Relaxed crystal structures

Al7RuSi16O42(O2)3 (P1), relaxed in r2SCAN+rVV10:
{"group": "P1", "cell": {"a": 10.413, "b": 10.428, "c": 9.274, "alpha": 86.02, "beta": 79.64, "gamma": 60.14}, "sites": [["Ru", "1a", 0.573, 0.5728, -0.0006], ["Al", "1a", 0.4169, 0.4168, 0.0002], ["Al", "1a", 0.0922, 0.0924, -0.0004], ["Al", "1a", 0.5917, 0.0968, -0.0004], ["Al", "1a", 0.0972, 0.5916, 0], ["Al", "1a", 0.9088, 0.4067, 0.0011], ["Al", "1a", 0.4064, 0.9091, -0.0014], ["Al", "1a", 0.9066, 0.9068, 0.0001], ["Si", "1a", 0.1219, 0.2528, 0.7044], ["Si", "1a", 0.621, 0.2528, 0.7018], ["Si", "1a", 0.1192, 0.7531, 0.7036], ["Si", "1a", 0.619, 0.7525, 0.7045], ["Si", "1a", 0.3816, 0.2492, 0.2928], ["Si", "1a", 0.88, 0.2471, 0.297], ["Si", "1a", 0.3758, 0.7488, 0.3007], ["Si", "1a", 0.8804, 0.7467, 0.2959], ["Si", "1a", 0.2077, 0.0778, 0.296], ["Si", "1a", 0.7079, 0.0751, 0.2973], ["Si", "1a", 0.2078, 0.5764, 0.2993], ["Si", "1a", 0.708, 0.5753, 0.2957], ["Si", "1a", 0.2938, 0.4252, 0.7063], ["Si", "1a", 0.7947, 0.4203, 0.6975], ["Si", "1a", 0.2922, 0.9246, 0.7014], ["Si", "1a", 0.7914, 0.9242, 0.7032], ["O", "1a", 0.5423, 0.4386, 0.1139], ["O", "1a", 0.4555, 0.5589, 0.8854], ["O", "1a", 0.0315, 0.4603, 0.0718], ["O", "1a", 0.0283, 0.9606, 0.0718], ["O", "1a", 0.5257, 0.9639, 0.0727], ["O", "1a", 0.4708, 0.042, 0.9279], ["O", "1a", 0.9707, 0.0392, 0.928], ["O", "1a", 0.9748, 0.5367, 0.927], ["O", "1a", 0.032, 0.1441, 0.3641], ["O", "1a", 0.5313, 0.1431, 0.3621], ["O", "1a", 0.0315, 0.6405, 0.3628], ["O", "1a", 0.5311, 0.6447, 0.3597], ["O", "1a", 0.4693, 0.3575, 0.6364], ["O", "1a", 0.9706, 0.3587, 0.6367], ["O", "1a", 0.4689, 0.8553, 0.6351], ["O", "1a", 0.9675, 0.8571, 0.6364], ["O", "1a", 0.07, 0.2475, 0.8807], ["O", "1a", 0.5773, 0.2525, 0.8807], ["O", "1a", 0.0699, 0.7482, 0.8805], ["O", "1a", 0.5692, 0.7511, 0.882], ["O", "1a", 0.4301, 0.2564, 0.1163], ["O", "1a", 0.9303, 0.2521, 0.1202], ["O", "1a", 0.4121, 0.7545, 0.1195], ["O", "1a", 0.9312, 0.7509, 0.1193], ["O", "1a", 0.1985, 0.0874, 0.6361], ["O", "1a", 0.694, 0.0861, 0.6385], ["O", "1a", 0.1969, 0.5861, 0.6392], ["O", "1a", 0.698, 0.5851, 0.6406], ["O", "1a", 0.3029, 0.4141, 0.3628], ["O", "1a", 0.8018, 0.414, 0.3631], ["O", "1a", 0.3047, 0.9156, 0.3614], ["O", "1a", 0.8031, 0.9127, 0.3628], ["O", "1a", 0.238, 0.314, 0.6689], ["O", "1a", 0.7404, 0.3103, 0.6554], ["O", "1a", 0.233, 0.8172, 0.6626], ["O", "1a", 0.7359, 0.8131, 0.6655], ["O", "1a", 0.2644, 0.1884, 0.331], ["O", "1a", 0.7664, 0.1831, 0.3365], ["O", "1a", 0.2598, 0.6883, 0.3447], ["O", "1a", 0.7636, 0.6858, 0.3347], ["O", "1a", 0.2292, 0.0523, 0.1193], ["O", "1a", 0.7299, 0.0516, 0.1202], ["O", "1a", 0.2346, 0.5592, 0.1201], ["O", "1a", 0.7334, 0.552, 0.1179], ["O", "1a", 0.2742, 0.4474, 0.8833], ["O", "1a", 0.7729, 0.4304, 0.8791], ["O", "1a", 0.27, 0.9487, 0.8785], ["O", "1a", 0.769, 0.9488, 0.8801]]}

Al6GeTcSi16O42(O2)3 (P1), relaxed in r2SCAN+rVV10:
{"group": "P1", "cell": {"a": 10.437, "b": 10.452, "c": 9.273, "alpha": 86.01, "beta": 79.81, "gamma": 60.11}, "sites": [["Tc", "1a", 0.5757, 0.5756, -0.0003], ["Ge", "1a", 0.4214, 0.4216, 0.0004], ["Al", "1a", 0.0915, 0.0921, -0.0003], ["Al", "1a", 0.5924, 0.0936, -0.0015], ["Al", "1a", 0.0935, 0.5927, 0.0016], ["Al", "1a", 0.9095, 0.4056, 0.0013], ["Al", "1a", 0.4048, 0.9099, -0.0012], ["Al", "1a", 0.9061, 0.9067, 0.0002], ["Si", "1a", 0.1215, 0.2526, 0.7049], ["Si", "1a", 0.6227, 0.2531, 0.7006], ["Si", "1a", 0.1189, 0.7526, 0.7052], ["Si", "1a", 0.6174, 0.7539, 0.7038], ["Si", "1a", 0.3801, 0.2507, 0.2918], ["Si", "1a", 0.8803, 0.247, 0.2971], ["Si", "1a", 0.377, 0.7505, 0.3002], ["Si", "1a", 0.8802, 0.7475, 0.2971], ["Si", "1a", 0.2075, 0.0781, 0.2961], ["Si", "1a", 0.7077, 0.0762, 0.2958], ["Si", "1a", 0.2084, 0.5785, 0.3011], ["Si", "1a", 0.7099, 0.5747, 0.2968], ["Si", "1a", 0.2945, 0.4236, 0.7078], ["Si", "1a", 0.7957, 0.421, 0.6986], ["Si", "1a", 0.2909, 0.9249, 0.7015], ["Si", "1a", 0.7911, 0.9237, 0.7024], ["O", "1a", 0.5389, 0.4351, 0.1168], ["O", "1a", 0.452, 0.5556, 0.8833], ["O", "1a", 0.0334, 0.4581, 0.0716], ["O", "1a", 0.0273, 0.9606, 0.072], ["O", "1a", 0.5227, 0.9664, 0.0738], ["O", "1a", 0.4678, 0.044, 0.9286], ["O", "1a", 0.9699, 0.0388, 0.928], ["O", "1a", 0.9771, 0.5342, 0.9264], ["O", "1a", 0.0323, 0.1448, 0.3645], ["O", "1a", 0.531, 0.1456, 0.3588], ["O", "1a", 0.0324, 0.6446, 0.3635], ["O", "1a", 0.5328, 0.647, 0.3589], ["O", "1a", 0.4691, 0.3557, 0.638], ["O", "1a", 0.9712, 0.3582, 0.6356], ["O", "1a", 0.4669, 0.8544, 0.6341], ["O", "1a", 0.9671, 0.854, 0.6372], ["O", "1a", 0.0707, 0.2465, 0.881], ["O", "1a", 0.579, 0.249, 0.8803], ["O", "1a", 0.0691, 0.7476, 0.8818], ["O", "1a", 0.5679, 0.7555, 0.8808], ["O", "1a", 0.4263, 0.2574, 0.113], ["O", "1a", 0.9305, 0.2515, 0.1205], ["O", "1a", 0.4103, 0.7584, 0.1205], ["O", "1a", 0.9295, 0.7512, 0.12], ["O", "1a", 0.1986, 0.0878, 0.636], ["O", "1a", 0.6966, 0.0865, 0.6382], ["O", "1a", 0.1982, 0.5851, 0.6425], ["O", "1a", 0.699, 0.5859, 0.6417], ["O", "1a", 0.3014, 0.4149, 0.3619], ["O", "1a", 0.8012, 0.413, 0.3645], ["O", "1a", 0.3038, 0.9168, 0.363], ["O", "1a", 0.8008, 0.914, 0.3621], ["O", "1a", 0.2373, 0.3142, 0.6705], ["O", "1a", 0.7398, 0.3121, 0.656], ["O", "1a", 0.2296, 0.8193, 0.6635], ["O", "1a", 0.7323, 0.8165, 0.6628], ["O", "1a", 0.2648, 0.1885, 0.3297], ["O", "1a", 0.768, 0.1817, 0.336], ["O", "1a", 0.2628, 0.6877, 0.3454], ["O", "1a", 0.7672, 0.683, 0.3376], ["O", "1a", 0.228, 0.0532, 0.1195], ["O", "1a", 0.7292, 0.0517, 0.1189], ["O", "1a", 0.2311, 0.5615, 0.121], ["O", "1a", 0.7376, 0.5512, 0.1195], ["O", "1a", 0.274, 0.4436, 0.887], ["O", "1a", 0.7766, 0.429, 0.8786], ["O", "1a", 0.2686, 0.9491, 0.8786], ["O", "1a", 0.7685, 0.9472, 0.8798]]}

Al7RuWSi15O42(O2)3 (P1), relaxed in r2SCAN+rVV10:
{"group": "P1", "cell": {"a": 10.45, "b": 10.447, "c": 9.291, "alpha": 85.47, "beta": 79.41, "gamma": 60.03}, "sites": [["W", "1a", 0.5642, 0.5684, 0.0154], ["Al", "1a", 0.4061, 0.4171, -0.0027], ["Al", "1a", 0.1039, 0.082, 0.0042], ["Al", "1a", 0.5917, 0.0991, -0.0001], ["Al", "1a", 0.0877, 0.5934, -0.0036], ["Al", "1a", 0.9135, 0.3952, 0.0043], ["Al", "1a", 0.417, 0.9017, 0.0051], ["Al", "1a", 0.9061, 0.9105, 0.0003], ["Si", "1a", 0.1255, 0.2501, 0.7086], ["Si", "1a", 0.6165, 0.2575, 0.7008], ["Si", "1a", 0.1156, 0.7578, 0.7022], ["Si", "1a", 0.6265, 0.7486, 0.7083], ["Si", "1a", 0.3777, 0.2605, 0.2912], ["Si", "1a", 0.9006, 0.2273, 0.3006], ["Ru", "1a", 0.358, 0.7402, 0.3806], ["Si", "1a", 0.865, 0.7434, 0.2889], ["Si", "1a", 0.2242, 0.0772, 0.2974], ["Si", "1a", 0.7079, 0.0755, 0.2972], ["Si", "1a", 0.1838, 0.5831, 0.2944], ["Si", "1a", 0.7184, 0.5498, 0.3066], ["Si", "1a", 0.2905, 0.4297, 0.7013], ["Si", "1a", 0.7964, 0.4183, 0.7021], ["Si", "1a", 0.2987, 0.9209, 0.7067], ["Si", "1a", 0.7898, 0.9303, 0.7036], ["O", "1a", 0.5274, 0.4402, 0.1244], ["O", "1a", 0.4636, 0.553, 0.8858], ["O", "1a", 0.0242, 0.4621, 0.0728], ["O", "1a", 0.0372, 0.9504, 0.0697], ["O", "1a", 0.5372, 0.9583, 0.0702], ["O", "1a", 0.4796, 0.0347, 0.9255], ["O", "1a", 0.9822, 0.0332, 0.9262], ["O", "1a", 0.9656, 0.5364, 0.9279], ["O", "1a", 0.0525, 0.1177, 0.3644], ["O", "1a", 0.5293, 0.1543, 0.3587], ["O", "1a", 0.0124, 0.6187, 0.3517], ["O", "1a", 0.5601, 0.5769, 0.3905], ["O", "1a", 0.4658, 0.3621, 0.634], ["O", "1a", 0.9725, 0.3486, 0.6435], ["O", "1a", 0.4748, 0.8453, 0.6398], ["O", "1a", 0.9654, 0.8649, 0.635], ["O", "1a", 0.0779, 0.2418, 0.8851], ["O", "1a", 0.5706, 0.2566, 0.8793], ["O", "1a", 0.0667, 0.7494, 0.8775], ["O", "1a", 0.5782, 0.7408, 0.885], ["O", "1a", 0.4271, 0.2572, 0.1131], ["O", "1a", 0.9431, 0.2368, 0.1226], ["O", "1a", 0.4328, 0.7402, 0.1199], ["O", "1a", 0.9214, 0.7538, 0.1139], ["O", "1a", 0.2083, 0.0843, 0.6431], ["O", "1a", 0.6901, 0.0912, 0.6373], ["O", "1a", 0.1962, 0.5924, 0.6344], ["O", "1a", 0.7108, 0.583, 0.641], ["O", "1a", 0.3011, 0.4264, 0.3576], ["O", "1a", 0.8425, 0.3921, 0.3612], ["O", "1a", 0.3461, 0.9351, 0.3693], ["O", "1a", 0.7923, 0.9081, 0.3587], ["O", "1a", 0.2334, 0.3202, 0.6654], ["O", "1a", 0.7357, 0.3151, 0.6589], ["O", "1a", 0.2348, 0.8185, 0.659], ["O", "1a", 0.7364, 0.8168, 0.6705], ["O", "1a", 0.2499, 0.2133, 0.3245], ["O", "1a", 0.7792, 0.1716, 0.3395], ["O", "1a", 0.1902, 0.7239, 0.3382], ["O", "1a", 0.7442, 0.6875, 0.3231], ["O", "1a", 0.2422, 0.0431, 0.1219], ["O", "1a", 0.7307, 0.0583, 0.1188], ["O", "1a", 0.2249, 0.5581, 0.1143], ["O", "1a", 0.7334, 0.5268, 0.1266], ["O", "1a", 0.2675, 0.4509, 0.8783], ["O", "1a", 0.7695, 0.4327, 0.8845], ["O", "1a", 0.2797, 0.938, 0.8836], ["O", "1a", 0.7701, 0.957, 0.8789]]}

Al6TcSi16SeO48 (P1), relaxed in r2SCAN+rVV10:
{"group": "P1", "cell": {"a": 10.473, "b": 10.488, "c": 9.331, "alpha": 86.41, "beta": 79.92, "gamma": 60.39}, "sites": [["Tc", "1a", 0.5786, 0.58, -0.0007], ["Se", "1a", 0.4244, 0.4251, 0.0007], ["Al", "1a", 0.0941, 0.0942, -0.0002], ["Al", "1a", 0.5972, 0.0875, 0.0039], ["Al", "1a", 0.0879, 0.596, -0.0032], ["Al", "1a", 0.9094, 0.405, -0.0006], ["Al", "1a", 0.4049, 0.9109, 0.0003], ["Al", "1a", 0.909, 0.9078, 0.0007], ["Si", "1a", 0.1177, 0.2529, 0.7024], ["Si", "1a", 0.6197, 0.2485, 0.7024], ["Si", "1a", 0.1182, 0.753, 0.703], ["Si", "1a", 0.6176, 0.7535, 0.7037], ["Si", "1a", 0.3878, 0.2408, 0.299], ["Si", "1a", 0.8831, 0.2478, 0.2952], ["Si", "1a", 0.3762, 0.7484, 0.2997], ["Si", "1a", 0.8813, 0.7477, 0.2951], ["Si", "1a", 0.2102, 0.0768, 0.2977], ["Si", "1a", 0.7113, 0.0739, 0.2994], ["Si", "1a", 0.2055, 0.5769, 0.3001], ["Si", "1a", 0.7092, 0.5754, 0.2964], ["Si", "1a", 0.2835, 0.4285, 0.7019], ["Si", "1a", 0.7902, 0.4203, 0.6981], ["Si", "1a", 0.2907, 0.9253, 0.704], ["Si", "1a", 0.7922, 0.9229, 0.7047], ["O", "1a", 0.5382, 0.437, 0.1148], ["O", "1a", 0.4507, 0.556, 0.8857], ["O", "1a", 0.0201, 0.4693, 0.0743], ["O", "1a", 0.0319, 0.9614, 0.0707], ["O", "1a", 0.5376, 0.9486, 0.0668], ["O", "1a", 0.4801, 0.0323, 0.9264], ["O", "1a", 0.9727, 0.0401, 0.9294], ["O", "1a", 0.9567, 0.5471, 0.9338], ["O", "1a", 0.0344, 0.1492, 0.3617], ["O", "1a", 0.537, 0.1469, 0.3717], ["O", "1a", 0.0304, 0.6433, 0.3641], ["O", "1a", 0.5325, 0.6481, 0.3568], ["O", "1a", 0.4623, 0.3493, 0.6483], ["O", "1a", 0.9653, 0.351, 0.6366], ["O", "1a", 0.4665, 0.8536, 0.637], ["O", "1a", 0.9668, 0.8543, 0.6364], ["O", "1a", 0.0707, 0.2495, 0.8795], ["O", "1a", 0.5956, 0.2357, 0.8805], ["O", "1a", 0.0666, 0.7501, 0.8787], ["O", "1a", 0.5658, 0.7523, 0.8798], ["O", "1a", 0.4419, 0.2287, 0.1262], ["O", "1a", 0.933, 0.2525, 0.1192], ["O", "1a", 0.4121, 0.7568, 0.1201], ["O", "1a", 0.9294, 0.7545, 0.1197], ["O", "1a", 0.1984, 0.0863, 0.6391], ["O", "1a", 0.6981, 0.0828, 0.6375], ["O", "1a", 0.2003, 0.589, 0.6307], ["O", "1a", 0.6985, 0.5855, 0.6428], ["O", "1a", 0.3015, 0.4119, 0.3531], ["O", "1a", 0.8005, 0.4143, 0.3616], ["O", "1a", 0.299, 0.9142, 0.3619], ["O", "1a", 0.8032, 0.912, 0.364], ["O", "1a", 0.2255, 0.3217, 0.6567], ["O", "1a", 0.7273, 0.3186, 0.6548], ["O", "1a", 0.2292, 0.82, 0.6671], ["O", "1a", 0.7323, 0.8153, 0.6675], ["O", "1a", 0.2735, 0.1777, 0.3424], ["O", "1a", 0.7746, 0.179, 0.3341], ["O", "1a", 0.2668, 0.6812, 0.343], ["O", "1a", 0.7671, 0.684, 0.3332], ["O", "1a", 0.2318, 0.055, 0.1204], ["O", "1a", 0.7342, 0.0475, 0.1232], ["O", "1a", 0.2186, 0.5756, 0.1212], ["O", "1a", 0.7339, 0.5489, 0.12], ["O", "1a", 0.2459, 0.4576, 0.8748], ["O", "1a", 0.7725, 0.4302, 0.8783], ["O", "1a", 0.27, 0.9514, 0.88], ["O", "1a", 0.7731, 0.9459, 0.8806]]}

MgAl6TcSi16O40(O2)4 (P1), relaxed in r2SCAN+rVV10:
{"group": "P1", "cell": {"a": 10.517, "b": 10.558, "c": 9.321, "alpha": 86.11, "beta": 79.89, "gamma": 59.86}, "sites": [["Tc", "1a", 0.5903, 0.5908, -0.0015], ["Mg", "1a", 0.9147, 0.4016, -0.0009], ["Al", "1a", 0.0898, 0.0927, 0.0013], ["Al", "1a", 0.5953, 0.0903, 0], ["Al", "1a", 0.0889, 0.5966, -0.0003], ["Al", "1a", 0.3951, 0.3968, -0.0012], ["Al", "1a", 0.402, 0.9169, 0.0012], ["Al", "1a", 0.9083, 0.9076, 0.0005], ["Si", "1a", 0.1179, 0.247, 0.703], ["Si", "1a", 0.6114, 0.2536, 0.7023], ["Si", "1a", 0.1195, 0.7532, 0.7057], ["Si", "1a", 0.6222, 0.7554, 0.6996], ["Si", "1a", 0.3811, 0.2435, 0.2969], ["Si", "1a", 0.8802, 0.2453, 0.2966], ["Si", "1a", 0.3783, 0.7492, 0.2994], ["Si", "1a", 0.8831, 0.7477, 0.2963], ["Si", "1a", 0.2048, 0.0766, 0.2991], ["Si", "1a", 0.7095, 0.0751, 0.2974], ["Si", "1a", 0.2107, 0.572, 0.2948], ["Si", "1a", 0.7098, 0.5789, 0.3012], ["Si", "1a", 0.2827, 0.4249, 0.7008], ["Si", "1a", 0.7875, 0.4216, 0.6971], ["Si", "1a", 0.2929, 0.9229, 0.7033], ["Si", "1a", 0.7926, 0.926, 0.7034], ["O", "1a", 0.5195, 0.4534, 0.0685], ["O", "1a", 0.4574, 0.5333, 0.9321], ["O", "1a", 0.0292, 0.4707, 0.0741], ["O", "1a", 0.0349, 0.9542, 0.0674], ["O", "1a", 0.5285, 0.9618, 0.0722], ["O", "1a", 0.4703, 0.0422, 0.9303], ["O", "1a", 0.9758, 0.0334, 0.9255], ["O", "1a", 0.9716, 0.5465, 0.929], ["O", "1a", 0.0304, 0.1483, 0.368], ["O", "1a", 0.5337, 0.1433, 0.3617], ["O", "1a", 0.0356, 0.6475, 0.362], ["O", "1a", 0.5323, 0.6514, 0.3627], ["O", "1a", 0.4592, 0.3497, 0.636], ["O", "1a", 0.9637, 0.3437, 0.6371], ["O", "1a", 0.4688, 0.8528, 0.6359], ["O", "1a", 0.968, 0.8575, 0.6392], ["O", "1a", 0.0819, 0.2338, 0.8764], ["O", "1a", 0.5644, 0.2469, 0.8793], ["O", "1a", 0.0709, 0.7485, 0.8812], ["O", "1a", 0.5726, 0.7597, 0.8782], ["O", "1a", 0.4296, 0.247, 0.1203], ["O", "1a", 0.9311, 0.2398, 0.1234], ["O", "1a", 0.4189, 0.762, 0.121], ["O", "1a", 0.9294, 0.7567, 0.121], ["O", "1a", 0.2033, 0.082, 0.633], ["O", "1a", 0.6981, 0.087, 0.6387], ["O", "1a", 0.1963, 0.5886, 0.6378], ["O", "1a", 0.7009, 0.5881, 0.6392], ["O", "1a", 0.3013, 0.41, 0.3599], ["O", "1a", 0.7977, 0.4136, 0.3595], ["O", "1a", 0.2946, 0.914, 0.3645], ["O", "1a", 0.8016, 0.9135, 0.3624], ["O", "1a", 0.2203, 0.3227, 0.6605], ["O", "1a", 0.7164, 0.3257, 0.6597], ["O", "1a", 0.2347, 0.8143, 0.6678], ["O", "1a", 0.7341, 0.8195, 0.6629], ["O", "1a", 0.2699, 0.1785, 0.335], ["O", "1a", 0.7666, 0.1819, 0.3389], ["O", "1a", 0.2759, 0.6743, 0.3307], ["O", "1a", 0.7727, 0.6814, 0.3411], ["O", "1a", 0.2278, 0.0532, 0.122], ["O", "1a", 0.7308, 0.0534, 0.1201], ["O", "1a", 0.2302, 0.5483, 0.1188], ["O", "1a", 0.7288, 0.5678, 0.1244], ["O", "1a", 0.265, 0.4464, 0.8767], ["O", "1a", 0.7646, 0.4377, 0.874], ["O", "1a", 0.2732, 0.9448, 0.8797], ["O", "1a", 0.7702, 0.9487, 0.8804]]}

Al6HfTcSi16O42(O2)3 (P1), relaxed in r2SCAN+rVV10:
{"group": "P1", "cell": {"a": 10.494, "b": 10.51, "c": 9.312, "alpha": 86.24, "beta": 80.06, "gamma": 60.18}, "sites": [["Tc", "1a", 0.5819, 0.5827, -0.0003], ["Hf", "1a", 0.4251, 0.4255, 0.0011], ["Al", "1a", 0.0913, 0.092, 0], ["Al", "1a", 0.5954, 0.087, 0.001], ["Al", "1a", 0.087, 0.5954, -0.0001], ["Al", "1a", 0.9102, 0.4044, 0.0012], ["Al", "1a", 0.4036, 0.9114, -0.001], ["Al", "1a", 0.9063, 0.9064, 0.0006], ["Si", "1a", 0.1171, 0.2519, 0.7046], ["Si", "1a", 0.6203, 0.2491, 0.6987], ["Si", "1a", 0.1164, 0.7533, 0.7046], ["Si", "1a", 0.6163, 0.7545, 0.7038], ["Si", "1a", 0.3851, 0.2431, 0.2976], ["Si", "1a", 0.8812, 0.2477, 0.2957], ["Si", "1a", 0.3778, 0.7483, 0.2981], ["Si", "1a", 0.8806, 0.747, 0.2977], ["Si", "1a", 0.2083, 0.076, 0.2966], ["Si", "1a", 0.7104, 0.0742, 0.2974], ["Si", "1a", 0.205, 0.5774, 0.3041], ["Si", "1a", 0.7109, 0.5751, 0.2966], ["Si", "1a", 0.2859, 0.4273, 0.7031], ["Si", "1a", 0.7906, 0.4211, 0.7005], ["Si", "1a", 0.2896, 0.9243, 0.7034], ["Si", "1a", 0.79, 0.923, 0.7024], ["O", "1a", 0.5435, 0.4507, 0.1285], ["O", "1a", 0.4677, 0.5616, 0.8722], ["O", "1a", 0.0334, 0.4579, 0.0685], ["O", "1a", 0.0281, 0.96, 0.0715], ["O", "1a", 0.5251, 0.9612, 0.0737], ["O", "1a", 0.4673, 0.0436, 0.932], ["O", "1a", 0.9696, 0.0383, 0.9291], ["O", "1a", 0.9713, 0.5358, 0.9267], ["O", "1a", 0.0332, 0.1491, 0.3627], ["O", "1a", 0.5357, 0.1459, 0.3668], ["O", "1a", 0.0304, 0.6467, 0.3679], ["O", "1a", 0.5341, 0.6512, 0.3563], ["O", "1a", 0.4631, 0.35, 0.6425], ["O", "1a", 0.9658, 0.3511, 0.637], ["O", "1a", 0.4646, 0.8514, 0.636], ["O", "1a", 0.9649, 0.8531, 0.6376], ["O", "1a", 0.07, 0.2458, 0.8808], ["O", "1a", 0.5852, 0.2373, 0.8768], ["O", "1a", 0.0659, 0.7483, 0.8808], ["O", "1a", 0.569, 0.7601, 0.8804], ["O", "1a", 0.4385, 0.2422, 0.1225], ["O", "1a", 0.931, 0.2517, 0.1197], ["O", "1a", 0.4114, 0.76, 0.1193], ["O", "1a", 0.9275, 0.7518, 0.1208], ["O", "1a", 0.1996, 0.0865, 0.638], ["O", "1a", 0.6995, 0.0837, 0.6344], ["O", "1a", 0.1981, 0.5884, 0.635], ["O", "1a", 0.7007, 0.5862, 0.644], ["O", "1a", 0.2992, 0.4116, 0.3587], ["O", "1a", 0.7986, 0.4133, 0.3631], ["O", "1a", 0.298, 0.9142, 0.3624], ["O", "1a", 0.802, 0.9126, 0.3623], ["O", "1a", 0.2255, 0.321, 0.6656], ["O", "1a", 0.7288, 0.3178, 0.658], ["O", "1a", 0.2249, 0.8218, 0.6669], ["O", "1a", 0.7283, 0.8193, 0.6616], ["O", "1a", 0.2729, 0.1783, 0.3348], ["O", "1a", 0.7736, 0.178, 0.3337], ["O", "1a", 0.2686, 0.6807, 0.3422], ["O", "1a", 0.7703, 0.6807, 0.3392], ["O", "1a", 0.2278, 0.0539, 0.12], ["O", "1a", 0.7312, 0.0484, 0.1208], ["O", "1a", 0.2191, 0.5669, 0.1255], ["O", "1a", 0.7423, 0.5531, 0.1199], ["O", "1a", 0.2595, 0.4559, 0.8783], ["O", "1a", 0.7763, 0.4297, 0.8798], ["O", "1a", 0.268, 0.9495, 0.8797], ["O", "1a", 0.7692, 0.9447, 0.8797]]}

Al7RuNbSi15O42(O2)3 (P1), relaxed in r2SCAN+rVV10:
{"group": "P1", "cell": {"a": 10.445, "b": 10.557, "c": 9.283, "alpha": 85.88, "beta": 79.21, "gamma": 59.53}, "sites": [["Nb", "1a", 0.553, 0.5753, 0.0076], ["Al", "1a", 0.4117, 0.4146, -0.0008], ["Al", "1a", 0.0919, 0.0935, -0.0007], ["Al", "1a", 0.5931, 0.0964, -0.0004], ["Al", "1a", 0.0903, 0.5905, -0.002], ["Al", "1a", 0.903, 0.4072, 0.0036], ["Al", "1a", 0.4086, 0.9121, -0.0031], ["Al", "1a", 0.9088, 0.9069, 0.0013], ["Si", "1a", 0.1203, 0.2553, 0.7048], ["Si", "1a", 0.6234, 0.2523, 0.7033], ["Si", "1a", 0.1227, 0.7522, 0.7042], ["Si", "1a", 0.6198, 0.7543, 0.7042], ["Si", "1a", 0.3808, 0.2571, 0.2922], ["Si", "1a", 0.8854, 0.2395, 0.2991], ["Ru", "1a", 0.3446, 0.7728, 0.3407], ["Si", "1a", 0.8682, 0.7447, 0.2929], ["Si", "1a", 0.2132, 0.095, 0.289], ["Si", "1a", 0.7083, 0.0729, 0.2986], ["Si", "1a", 0.1906, 0.5721, 0.2988], ["Si", "1a", 0.7058, 0.5663, 0.3041], ["Si", "1a", 0.2944, 0.4234, 0.7057], ["Si", "1a", 0.7924, 0.4238, 0.6995], ["Si", "1a", 0.2922, 0.9277, 0.7014], ["Si", "1a", 0.7931, 0.9239, 0.7041], ["O", "1a", 0.5184, 0.4473, 0.1254], ["O", "1a", 0.4562, 0.5481, 0.879], ["O", "1a", 0.0209, 0.4644, 0.0739], ["O", "1a", 0.0321, 0.9588, 0.0711], ["O", "1a", 0.5282, 0.9648, 0.0693], ["O", "1a", 0.4746, 0.0421, 0.9243], ["O", "1a", 0.9737, 0.0371, 0.9281], ["O", "1a", 0.9639, 0.5409, 0.9299], ["O", "1a", 0.0424, 0.1341, 0.361], ["O", "1a", 0.529, 0.1467, 0.3619], ["O", "1a", 0.0153, 0.625, 0.36], ["O", "1a", 0.5333, 0.6232, 0.387], ["O", "1a", 0.4711, 0.3499, 0.6367], ["O", "1a", 0.9695, 0.357, 0.6362], ["O", "1a", 0.4694, 0.8542, 0.633], ["O", "1a", 0.9707, 0.8514, 0.6362], ["O", "1a", 0.0677, 0.2494, 0.8814], ["O", "1a", 0.5782, 0.2506, 0.8818], ["O", "1a", 0.0734, 0.7467, 0.8811], ["O", "1a", 0.5659, 0.753, 0.8799], ["O", "1a", 0.4298, 0.2553, 0.1151], ["O", "1a", 0.9303, 0.2492, 0.1216], ["O", "1a", 0.4045, 0.7646, 0.1158], ["O", "1a", 0.9255, 0.7526, 0.1177], ["O", "1a", 0.2003, 0.09, 0.6368], ["O", "1a", 0.7022, 0.0859, 0.6387], ["O", "1a", 0.2057, 0.586, 0.6399], ["O", "1a", 0.702, 0.5877, 0.639], ["O", "1a", 0.3047, 0.4194, 0.3643], ["O", "1a", 0.8109, 0.4048, 0.3666], ["O", "1a", 0.3451, 0.9477, 0.356], ["O", "1a", 0.7969, 0.9087, 0.3621], ["O", "1a", 0.2324, 0.3198, 0.6667], ["O", "1a", 0.7368, 0.3158, 0.6588], ["O", "1a", 0.2306, 0.824, 0.6563], ["O", "1a", 0.7331, 0.8182, 0.6669], ["O", "1a", 0.2448, 0.2212, 0.3255], ["O", "1a", 0.7744, 0.173, 0.3388], ["O", "1a", 0.216, 0.699, 0.3509], ["O", "1a", 0.7476, 0.6897, 0.3294], ["O", "1a", 0.2308, 0.0598, 0.1159], ["O", "1a", 0.7308, 0.0524, 0.1209], ["O", "1a", 0.2244, 0.5546, 0.1199], ["O", "1a", 0.7248, 0.5417, 0.1277], ["O", "1a", 0.2693, 0.4434, 0.8835], ["O", "1a", 0.7679, 0.4391, 0.8802], ["O", "1a", 0.2697, 0.951, 0.878], ["O", "1a", 0.7724, 0.9488, 0.8806]]}
